Relaxed structures from a DFT study of the reaction Si2H6(g) + H* → SiH3* + SiH4(g) (exchange with a surface group; the molecule's Si atom bonds to the surface group's H atom, and the rest of the molecule stays on the surface) at a surface P atom on H-covered InP(001)-2×2; one H on each dimer

They can include metastable forms, forms that only their symmetry keeps from distorting, and reference structures, such as a clean host or a free molecule. Many lattices were held, and may come from another functional. Learned potentials proposed many of the starting structures, and made any amorphous part.

A slab (22 H, 24 In, 32 P and 2 Si atoms), relaxed in r2SCAN+rVV10 with the first 28 atoms held:
80
Lattice="11.7716 0 0 0 11.7716 0 0 0 27.5" pbc="T T F"
H 0.703 0.703 6
H 6.588 0.703 6
H 2.24 2.24 6
H 8.126 2.24 6
H 5.183 5.183 6
H 11.069 5.183 6
H 0.703 6.588 6
H 6.588 6.588 6
H 2.24 8.126 6
H 8.126 8.126 6
H 5.183 11.069 6
H 11.069 11.069 6
P 1.472 1.472 6.929
P 7.357 1.472 6.929
P 4.414 4.414 6.929
P 10.3 4.414 6.929
P 1.472 7.357 6.929
P 7.357 7.357 6.929
P 4.414 10.3 6.929
P 10.3 10.3 6.929
In 2.943 0 8.4
In 8.829 0 8.4
In 0 2.943 8.4
In 5.886 2.943 8.4
In 2.943 5.886 8.4
In 8.829 5.886 8.4
In 0 8.829 8.4
In 5.886 8.829 8.4
P 4.467 1.452 9.883
P 10.237 1.563 9.878
P 7.452 4.347 9.867
P 1.451 4.467 9.869
P 10.352 7.339 9.882
P 4.352 7.448 9.88
P 1.566 10.233 9.867
P 7.337 10.354 9.869
In 0.038 0.025 11.142
In 5.925 5.909 11.145
In 2.999 3.014 11.218
In 8.886 8.902 11.219
In 5.935 0.031 11.491
In 8.895 3.021 11.541
In 0.049 5.917 11.489
In 3.006 8.906 11.54
P 1.507 1.504 12.548
P 7.394 7.392 12.549
P 4.476 4.472 12.59
P 10.361 10.364 12.591
P 7.406 1.517 13.072
P 10.365 4.475 13.104
P 1.519 7.402 13.07
P 4.478 10.359 13.104
In 2.917 0.305 14.286
In 0.123 2.73 14.286
In 5.688 3.049 14.296
In 3.238 5.87 14.295
In 8.806 6.195 14.286
In 6.014 8.619 14.288
In 11.577 8.942 14.293
In 9.13 11.763 14.301
P 2.277 3.706 15.459
P 6.655 5.216 15.457
P 8.168 9.593 15.459
P 0.768 11.104 15.469
P 10.981 0.897 15.832
P 3.835 2.143 15.821
P 5.093 6.776 15.818
P 9.726 8.032 15.819
H 1.939 4.031 16.795
H 6.989 4.888 16.793
H 7.828 9.912 16.795
H 1.103 10.784 16.807
H 7.279 7.553 18.088
H 4.818 4.644 18.313
H 8.185 5.609 19.187
H 3.945 6.682 19.284
Si 7.133 6.656 19.262
Si 5.018 5.662 19.375
H 7.362 7.45 20.497
H 4.898 4.98 20.691

A slab (22 H, 24 In, 32 P and 2 Si atoms), relaxed in r2SCAN+rVV10 with the first 28 atoms held:
80
Lattice="11.7716 0 0 0 11.7716 0 0 0 27.5" pbc="T T F"
H 0.703 0.703 6
H 6.588 0.703 6
H 2.24 2.24 6
H 8.126 2.24 6
H 5.183 5.183 6
H 11.069 5.183 6
H 0.703 6.588 6
H 6.588 6.588 6
H 2.24 8.126 6
H 8.126 8.126 6
H 5.183 11.069 6
H 11.069 11.069 6
P 1.472 1.472 6.929
P 7.357 1.472 6.929
P 4.414 4.414 6.929
P 10.3 4.414 6.929
P 1.472 7.357 6.929
P 7.357 7.357 6.929
P 4.414 10.3 6.929
P 10.3 10.3 6.929
In 2.943 0 8.4
In 8.829 0 8.4
In 0 2.943 8.4
In 5.886 2.943 8.4
In 2.943 5.886 8.4
In 8.829 5.886 8.4
In 0 8.829 8.4
In 5.886 8.829 8.4
P 4.463 1.455 9.887
P 10.233 1.565 9.87
P 7.449 4.352 9.866
P 1.457 4.462 9.877
P 10.351 7.339 9.883
P 4.347 7.451 9.868
P 1.565 10.231 9.864
P 7.337 10.353 9.878
In 0.042 0.034 11.123
In 5.903 5.905 11.142
In 3.013 3.022 11.246
In 8.879 8.885 11.225
In 5.938 0.044 11.502
In 8.885 3.009 11.534
In 0.034 5.908 11.487
In 3.017 8.91 11.529
P 1.499 1.502 12.55
P 4.5 4.465 12.617
P 7.372 7.388 12.552
P 10.352 10.379 12.58
P 7.384 1.55 13.083
P 10.356 4.462 13.099
P 1.551 7.374 13.054
P 4.475 10.357 13.1
In 11.732 9.038 14.201
In 9.141 0.063 14.262
In 2.961 0.345 14.272
In 0.132 2.74 14.295
In 3.3 5.883 14.336
In 8.509 5.889 14.256
In 5.92 8.54 14.292
In 5.791 3.2 14.412
P 9.63 8.054 15.42
P 8.083 9.667 15.385
P 2.284 3.714 15.456
P 0.795 11.143 15.488
P 10.978 0.9 15.843
P 3.853 2.165 15.807
P 6.726 5.12 15.89
P 5.145 6.726 15.91
H 1.925 4.021 16.791
H 7.905 9.864 16.777
H 1.095 10.765 16.819
Si 9.948 7.785 17.62
H 10.895 6.654 17.776
H 10.527 9.02 18.203
H 8.648 7.479 18.256
H 8.22 4.742 19.196
Si 8.635 4.825 20.615
H 9.586 5.951 20.781
H 9.306 3.569 21.026
H 7.449 5.052 21.472

A slab (22 H, 24 In, 32 P and 2 Si atoms), relaxed in r2SCAN+rVV10 with the first 28 atoms held:
80
Lattice="11.7716 0 0 0 11.7716 0 0 0 27.5" pbc="T T F"
H 0.703 0.703 6
H 6.588 0.703 6
H 2.24 2.24 6
H 8.126 2.24 6
H 5.183 5.183 6
H 11.069 5.183 6
H 0.703 6.588 6
H 6.588 6.588 6
H 2.24 8.126 6
H 8.126 8.126 6
H 5.183 11.069 6
H 11.069 11.069 6
P 1.472 1.472 6.929
P 7.357 1.472 6.929
P 4.414 4.414 6.929
P 10.3 4.414 6.929
P 1.472 7.357 6.929
P 7.357 7.357 6.929
P 4.414 10.3 6.929
P 10.3 10.3 6.929
In 2.943 0 8.4
In 8.829 0 8.4
In 0 2.943 8.4
In 5.886 2.943 8.4
In 2.943 5.886 8.4
In 8.829 5.886 8.4
In 0 8.829 8.4
In 5.886 8.829 8.4
P 4.465 1.454 9.882
P 10.236 1.563 9.881
P 7.451 4.347 9.866
P 1.452 4.465 9.869
P 10.35 7.339 9.881
P 4.35 7.448 9.879
P 1.562 10.236 9.865
P 7.338 10.352 9.869
In 0.035 0.023 11.149
In 5.922 5.907 11.143
In 2.998 3.012 11.224
In 8.886 8.899 11.223
In 5.93 0.029 11.486
In 8.888 3.02 11.542
In 0.045 5.915 11.485
In 3 8.907 11.535
P 7.391 7.387 12.549
P 1.51 1.497 12.556
P 4.473 4.476 12.595
P 10.366 10.354 12.599
P 7.4 1.514 13.072
P 10.363 4.473 13.102
P 1.513 7.402 13.062
P 4.474 10.36 13.094
In 2.92 0.298 14.299
In 0.123 2.729 14.286
In 5.687 3.053 14.299
In 3.228 5.878 14.297
In 8.803 6.191 14.287
In 6.007 8.624 14.281
In 11.58 8.932 14.311
In 9.125 11.759 14.298
P 2.275 3.709 15.46
P 6.654 5.217 15.473
P 8.158 9.592 15.459
P 0.763 11.105 15.478
P 10.975 0.898 15.832
P 3.833 2.146 15.826
P 5.093 6.782 15.814
P 9.715 8.029 15.826
H 1.837 7.685 16.378
H 4.254 10.06 16.397
H 1.934 4.033 16.796
H 6.985 4.905 16.814
H 7.812 9.913 16.794
H 1.09 10.795 16.822
Si 2.223 8.021 17.779
Si 3.883 9.681 17.792
H 2.678 6.779 18.449
H 1.002 8.522 18.46
H 5.108 9.229 18.495
H 3.366 10.907 18.454

A slab (22 H, 24 In, 32 P and 2 Si atoms), relaxed in r2SCAN+rVV10 with the first 28 atoms held:
80
Lattice="11.7716 0 0 0 11.7716 0 0 0 27.5" pbc="T T F"
H 0.703 0.703 6
H 6.588 0.703 6
H 2.24 2.24 6
H 8.126 2.24 6
H 5.183 5.183 6
H 11.069 5.183 6
H 0.703 6.588 6
H 6.588 6.588 6
H 2.24 8.126 6
H 8.126 8.126 6
H 5.183 11.069 6
H 11.069 11.069 6
P 1.472 1.472 6.929
P 7.357 1.472 6.929
P 4.414 4.414 6.929
P 10.3 4.414 6.929
P 1.472 7.357 6.929
P 7.357 7.357 6.929
P 4.414 10.3 6.929
P 10.3 10.3 6.929
In 2.943 0 8.4
In 8.829 0 8.4
In 0 2.943 8.4
In 5.886 2.943 8.4
In 2.943 5.886 8.4
In 8.829 5.886 8.4
In 0 8.829 8.4
In 5.886 8.829 8.4
P 4.463 1.455 9.881
P 10.239 1.561 9.881
P 7.451 4.349 9.866
P 1.45 4.468 9.87
P 10.352 7.336 9.882
P 4.354 7.445 9.881
P 1.562 10.236 9.866
P 7.337 10.35 9.868
In 0.037 0.022 11.151
In 3 3.017 11.22
In 5.923 5.906 11.15
In 8.883 8.893 11.217
In 5.93 0.03 11.484
In 8.887 3.016 11.54
In 0.038 5.907 11.495
In 2.999 8.902 11.535
P 1.504 1.508 12.553
P 4.48 4.467 12.6
P 7.397 7.382 12.555
P 10.357 10.355 12.593
P 7.399 1.513 13.066
P 10.355 4.468 13.117
P 1.513 7.396 13.065
P 4.475 10.357 13.094
In 2.924 0.306 14.279
In 0.123 2.727 14.301
In 5.696 3.049 14.312
In 3.234 5.873 14.294
In 8.795 6.187 14.307
In 6.006 8.619 14.279
In 11.571 8.93 14.294
In 9.119 11.76 14.296
P 2.279 3.704 15.461
P 6.632 5.229 15.478
P 8.152 9.6 15.455
P 0.786 11.079 15.456
P 10.995 0.863 15.82
P 3.834 2.139 15.827
P 5.078 6.795 15.826
P 9.712 8.041 15.827
H 8.043 2.163 16.331
H 1.946 4.035 16.796
H 6.954 4.919 16.821
H 7.804 9.929 16.788
H 1.119 10.756 16.793
H 9.449 5.285 17.517
H 11.211 3.642 17.557
Si 8.283 2.358 17.792
Si 9.898 4.011 18.142
H 8.659 1.056 18.392
H 6.998 2.807 18.388
H 10.067 4.24 19.599

A slab (22 H, 24 In, 32 P and 2 Si atoms), relaxed in r2SCAN+rVV10 with the first 28 atoms held:
80
Lattice="11.7716 0 0 0 11.7716 0 0 0 27.5" pbc="T T F"
H 0.703 0.703 6
H 6.588 0.703 6
H 2.24 2.24 6
H 8.126 2.24 6
H 5.183 5.183 6
H 11.069 5.183 6
H 0.703 6.588 6
H 6.588 6.588 6
H 2.24 8.126 6
H 8.126 8.126 6
H 5.183 11.069 6
H 11.069 11.069 6
P 1.472 1.472 6.929
P 7.357 1.472 6.929
P 4.414 4.414 6.929
P 10.3 4.414 6.929
P 1.472 7.357 6.929
P 7.357 7.357 6.929
P 4.414 10.3 6.929
P 10.3 10.3 6.929
In 2.943 0 8.4
In 8.829 0 8.4
In 0 2.943 8.4
In 5.886 2.943 8.4
In 2.943 5.886 8.4
In 8.829 5.886 8.4
In 0 8.829 8.4
In 5.886 8.829 8.4
P 4.465 1.453 9.881
P 10.238 1.562 9.879
P 7.452 4.346 9.864
P 1.454 4.465 9.871
P 10.352 7.338 9.883
P 4.352 7.447 9.88
P 1.567 10.231 9.866
P 7.339 10.351 9.87
In 0.04 0.021 11.141
In 5.924 5.906 11.144
In 3.004 3.014 11.225
In 8.887 8.898 11.224
In 5.935 0.032 11.486
In 8.887 3.016 11.538
In 0.048 5.915 11.489
In 3.009 8.908 11.541
P 1.511 1.498 12.549
P 4.487 4.467 12.599
P 7.396 7.383 12.55
P 10.363 10.362 12.594
P 7.401 1.515 13.066
P 10.359 4.472 13.098
P 1.52 7.401 13.069
P 4.48 10.362 13.101
In 2.924 0.306 14.291
In 0.122 2.733 14.275
In 5.699 3.048 14.314
In 3.244 5.875 14.294
In 8.798 6.18 14.295
In 6.009 8.614 14.281
In 11.578 8.937 14.296
In 9.115 11.759 14.296
P 2.271 3.709 15.449
P 6.645 5.222 15.485
P 8.164 9.585 15.451
P 0.773 11.098 15.472
P 10.985 0.893 15.816
P 3.828 2.15 15.827
P 5.087 6.789 15.83
P 9.722 8.028 15.818
H 6.973 0.756 16.6
H 8.477 2.612 16.585
H 1.925 4.034 16.783
H 6.978 4.915 16.825
H 7.815 9.905 16.785
H 1.098 10.787 16.815
Si 7.738 1.682 17.485
H 6.752 2.482 18.257
H 9.639 11.006 18.317
Si 9.14 0.487 18.933
H 10.28 1.331 19.361
H 8.338 0.131 20.134

A slab (18 H, 24 In, 32 P and 1 Si atoms), relaxed in r2SCAN+rVV10 with the first 28 atoms held:
75
Lattice="11.7716 0 0 0 11.7716 0 0 0 27.5" pbc="T T F"
H 0.703 0.703 6
H 6.588 0.703 6
H 2.24 2.24 6
H 8.126 2.24 6
H 5.183 5.183 6
H 11.069 5.183 6
H 0.703 6.588 6
H 6.588 6.588 6
H 2.24 8.126 6
H 8.126 8.126 6
H 5.183 11.069 6
H 11.069 11.069 6
P 1.472 1.472 6.929
P 7.357 1.472 6.929
P 4.414 4.414 6.929
P 10.3 4.414 6.929
P 1.472 7.357 6.929
P 7.357 7.357 6.929
P 4.414 10.3 6.929
P 10.3 10.3 6.929
In 2.943 0 8.4
In 8.829 0 8.4
In 0 2.943 8.4
In 5.886 2.943 8.4
In 2.943 5.886 8.4
In 8.829 5.886 8.4
In 0 8.829 8.4
In 5.886 8.829 8.4
P 4.464 1.454 9.887
P 10.236 1.563 9.87
P 7.45 4.351 9.865
P 1.455 4.464 9.876
P 10.351 7.338 9.882
P 4.353 7.447 9.868
P 1.565 10.231 9.861
P 7.336 10.353 9.877
In 0.042 0.031 11.126
In 5.906 5.903 11.144
In 3.012 3.022 11.241
In 8.877 8.883 11.222
In 5.937 0.041 11.503
In 8.885 3.006 11.532
In 0.031 5.908 11.488
In 3.014 8.905 11.522
P 1.501 1.5 12.547
P 4.497 4.464 12.614
P 7.373 7.386 12.553
P 10.347 10.378 12.578
P 7.382 1.55 13.083
P 10.352 4.462 13.1
P 1.548 7.375 13.051
P 4.472 10.352 13.096
In 11.726 9.036 14.197
In 9.135 0.058 14.262
In 2.962 0.342 14.269
In 0.127 2.732 14.288
In 3.293 5.879 14.336
In 8.507 5.89 14.26
In 5.913 8.533 14.289
In 5.785 3.198 14.409
P 2.277 3.707 15.45
P 9.626 8.054 15.426
P 8.072 9.663 15.384
P 0.793 11.138 15.481
P 10.976 0.894 15.839
P 3.85 2.162 15.806
P 6.72 5.116 15.887
P 5.14 6.723 15.909
H 1.919 4.018 16.784
H 7.891 9.862 16.776
H 1.09 10.754 16.811
Si 9.957 7.802 17.625
H 10.912 6.678 17.783
H 10.533 9.045 18.193
H 8.666 7.493 18.28
